Relaxed structures: InAs/In0.3125Al0.6875As0.4375Sb0.5625 on In0.3125Al0.6875As0.4375Sb0.5625(001)

Each layer is strained to the substrate's lattice, and an alloy is one quasirandom cell.

Bulk In0.3125Al0.6875As0.4375Sb0.5625, strained in its (001) plane (11 Al, 7 As, 5 In and 9 Sb atoms), relaxed in r2SCAN+rVV10:
32
Lattice="8.58 0 0 0 8.58 0 0 0 12.0946" pbc="T T T"
Al 4.337 4.16 0.589
Al 4.425 0.143 0.704
Al 8.548 4.274 0.709
In 8.462 0.027 0.811
Sb 2.176 4.246 2.138
Sb 6.413 4.167 2.226
Sb 2.267 0.031 2.255
As 6.302 0.153 2.327
In 6.342 6.503 3.733
Al 6.41 2.09 3.879
In 2.248 6.389 3.902
In 2.121 2.177 4.003
As 4.422 2.235 5.342
As 8.409 2.132 5.404
As 4.363 6.329 5.428
Sb 8.521 6.446 5.476
In 4.385 0.012 6.79
Al 4.431 4.261 6.768
Al 8.437 0.134 6.888
Al 8.428 4.156 6.871
Sb 2.185 4.238 8.246
Sb 2.077 0.046 8.344
As 6.386 4.251 8.295
As 6.483 0.034 8.388
Al 6.426 6.414 9.612
Al 6.341 2.162 9.716
Al 2.158 6.417 9.79
Al 2.292 2.157 9.898
Sb 8.555 2.215 11.197
Sb 8.52 6.374 11.231
As 4.371 2.123 11.26
Sb 4.358 6.465 11.293

A superlattice of the two layers (15 Al, 35 As, 33 In and 13 Sb atoms), relaxed in r2SCAN:
96
Lattice="8.58 0 0 0 8.58 0 0 0 36.4695" pbc="T T T"
In 4.302 0.026 0.765
In 8.56 0.086 0.812
In 8.529 4.193 0.769
In 4.33 4.254 0.759
As 2.142 4.251 2.246
As 2.153 0.035 2.291
As 6.419 0.015 2.332
As 6.427 4.266 2.34
In 2.159 2.155 3.843
In 2.137 6.422 3.768
In 6.436 6.435 3.831
In 6.418 2.138 3.874
As 0.014 6.431 5.335
As 4.271 6.43 5.331
As 0.007 2.146 5.359
As 4.28 2.147 5.392
In 0.004 4.294 6.876
In 4.285 4.305 6.89
In 0.006 8.574 6.871
In 4.283 8.563 6.884
As 2.14 4.294 8.411
As 6.44 4.295 8.404
As 2.139 8.577 8.407
As 6.44 8.576 8.399
In 2.141 2.143 9.929
In 6.443 2.145 9.93
In 2.141 6.437 9.932
In 6.444 6.436 9.932
As 4.289 2.143 11.448
As 4.29 6.442 11.443
As 0.006 2.15 11.473
As 0.005 6.434 11.463
In 4.292 -0.001 12.976
In 0.02 4.3 13.003
In 4.279 4.296 12.959
In 0.007 8.574 12.989
As 2.172 4.311 14.536
As 6.418 4.303 14.477
As 2.155 8.564 14.515
As 6.434 8.575 14.501
In 2.169 2.134 16.021
In 6.428 2.16 15.99
In 6.407 6.428 16.022
In 2.183 6.453 16.092
As 8.575 2.214 17.504
As 8.552 6.381 17.546
As 4.314 2.127 17.573
As 4.332 6.469 17.666
Al 8.566 4.283 18.838
Al 4.31 4.258 18.874
In 8.491 0.025 19.014
Al 4.398 0.055 18.978
Sb 6.452 4.177 20.408
Sb 2.133 4.269 20.368
Sb 2.254 0.011 20.514
As 6.323 0.132 20.53
In 6.374 6.492 21.945
Al 6.417 2.092 22.06
In 2.119 2.187 22.211
In 2.224 6.377 22.156
As 4.43 2.237 23.532
As 8.405 2.133 23.604
As 4.376 6.328 23.626
Sb 8.512 6.446 23.725
In 4.387 0.015 24.989
Al 4.434 4.259 24.963
Al 8.435 0.145 25.098
Al 8.424 4.146 25.08
Sb 2.186 4.235 26.44
Sb 2.076 0.049 26.549
As 6.383 4.246 26.49
As 6.483 0.037 26.589
Al 6.429 6.409 27.798
Al 6.344 2.166 27.906
Al 2.153 6.412 27.986
Al 2.287 2.163 28.098
As 4.376 2.127 29.435
Sb 8.546 2.23 29.399
Sb 8.511 6.359 29.426
Sb 4.363 6.46 29.469
Al 4.347 4.157 30.857
Al 4.431 0.146 30.954
Al 8.53 4.277 31.029
In 8.438 0.024 31.08
Sb 2.197 4.24 32.401
Sb 2.269 0.034 32.467
Sb 6.379 4.164 32.549
As 6.284 0.154 32.6
In 6.289 6.522 34.036
In 2.3 6.408 34.118
Al 6.389 2.064 34.189
In 2.14 2.151 34.239
As 8.445 2.117 35.607
Sb 8.563 6.449 35.63
As 4.386 2.135 35.653
As 4.321 6.435 35.756
